Relaxed surfaces of Ca3La12Ni5N15 (P2)

Miller indices refer to the conventional cell with roughly a = 8.3 Å, b = 8.7 Å, c = 8.3 Å, beta = 90.1°. A slab's termination, or an adsorbate's site, needn't be the most stable one. Unless it was free, the lattice is the bulk crystal's, which may come from another functional.

A (010) slab (6 Ca, 24 La, 30 N and 10 Ni atoms, net moment 6.1 μB), relaxed in r2SCAN with the first 25 atoms held:
70
Lattice="8.3323 0 0 0.0017 8.3317 0 0 0 30.7809" pbc="T T F"
Ni 7.495 2.496 12.339
Ni 0.839 5.836 12.339
Ni 2.497 0.829 12.354
Ni 4.167 4.166 12.383
Ni 5.837 7.502 12.354
La 0 0 14.12
N 2.527 0.829 14.147
N 5.807 7.503 14.147
Ca 4.988 1.632 14.244
N 7.491 2.504 14.159
La 1.714 3.374 14.173
N 4.167 4.166 14.199
La 6.62 4.958 14.173
N 0.843 5.828 14.159
Ca 3.346 6.7 14.244
N 0 0 16.537
La 2.519 0.816 16.711
La 7.489 2.47 16.702
N 1.676 3.324 16.691
La 4.167 4.166 16.74
N 6.658 5.007 16.691
La 0.845 5.862 16.702
La 5.815 7.516 16.711
N 4.992 1.656 16.855
N 3.342 6.676 16.855
La 2.484 0.811 8.099
La 7.518 2.465 8.093
La 4.167 4.166 8.138
La 0.816 5.867 8.093
La 5.85 7.521 8.099
N 0 0 8.155
N 5.019 1.655 8.308
N 1.665 3.293 8.298
N 6.669 5.039 8.298
N 3.315 6.676 8.308
Ca 0 0 10.503
N 2.487 0.822 10.501
N 7.506 2.485 10.467
N 4.167 4.166 10.469
N 0.828 5.846 10.467
N 5.847 7.51 10.501
La 1.647 3.275 10.627
La 6.687 5.057 10.627
La 5.06 1.681 10.658
La 3.274 6.651 10.658
Ca 0 0 19.143
N 2.472 0.838 19.22
N 7.516 2.482 19.202
N 4.167 4.166 19.229
N 0.818 5.85 19.202
N 5.862 7.494 19.22
La 5.067 1.668 19.295
La 1.638 3.284 19.291
La 6.696 5.048 19.291
La 3.267 6.664 19.295
Ni 2.451 0.83 21.061
Ni 7.529 2.477 21.07
Ni 4.167 4.166 21.085
Ni 0.805 5.855 21.07
Ni 5.883 7.501 21.061
N 2.448 0.832 22.837
Ca 4.925 1.605 22.846
Ca 3.409 6.727 22.846
N 5.887 7.5 22.837
La 0 0 22.883
N 7.649 2.59 22.897
N 4.167 4.166 22.875
N 0.685 5.742 22.897
La 1.698 3.448 23.047
La 6.636 4.883 23.047

A (001) slab (6 Ca, 24 La, 30 N and 10 Ni atoms, net moment 7.3 μB), relaxed in r2SCAN with the first 28 atoms held:
70
Lattice="8.3317 0 0 0 8.7168 0 0 0 31.4834" pbc="T T F"
N 5.83 1.811 12.828
La 5.864 4.355 12.83
N 5.847 6.853 12.809
Ni 5.838 8.709 12.824
La 3.28 6.931 13.612
La 3.376 1.826 13.7
N 3.326 4.344 13.661
Ni 0.832 0.007 14.483
N 0.831 1.8 14.513
La 0.818 4.363 14.505
N 0.837 6.89 14.467
Ca 6.703 1.897 15.331
N 6.678 4.507 15.327
La 6.675 6.961 15.252
Ni 4.168 0.035 16.152
N 4.168 1.852 16.152
La 4.168 4.392 16.152
N 4.168 6.924 16.152
Ca 1.634 1.897 16.974
N 1.659 4.507 16.978
La 1.662 6.961 17.052
Ni 7.505 0.007 17.822
N 7.506 1.8 17.792
La 7.519 4.363 17.799
N 7.5 6.89 17.838
La 4.961 1.826 18.605
N 5.01 4.344 18.643
La 5.057 6.931 18.693
La 3.83 4.363 7.793
Ni 3.877 0.037 7.853
N 3.811 1.794 8.02
N 3.879 6.986 8.022
N 1.746 4.476 8.781
Ca 1.618 1.913 8.897
La 1.578 6.968 8.867
La 7.581 4.327 9.5
N 7.578 1.752 9.646
Ni 7.529 8.674 9.559
N 7.544 6.821 9.697
N 4.95 4.337 9.936
La 4.98 1.818 10.172
La 5.092 6.906 10.202
Ni 2.508 0 11.201
N 2.533 1.837 11.216
La 2.492 4.351 11.201
N 2.47 6.853 11.161
N 8.253 4.218 11.818
La 8.315 1.725 12.025
Ca 8.3 6.802 12.014
La 2.464 4.345 19.427
N 2.52 6.841 19.532
Ni 2.556 8.707 19.542
N 2.548 1.835 19.585
La 8.318 1.75 20.273
N 0.021 4.183 20.348
Ca 8.315 6.783 20.296
La 5.812 4.353 21.196
N 5.77 1.851 21.3
N 5.807 6.849 21.307
Ni 5.734 0.004 21.368
N 3.231 4.377 21.782
La 3.304 1.883 21.92
La 3.203 6.86 21.859
N 0.734 6.852 22.64
N 0.78 1.769 22.674
La 0.892 4.315 22.774
Ni 0.803 8.69 22.794
Ca 6.856 2.067 23.448
N 6.946 4.509 23.386
La 6.84 6.767 23.527
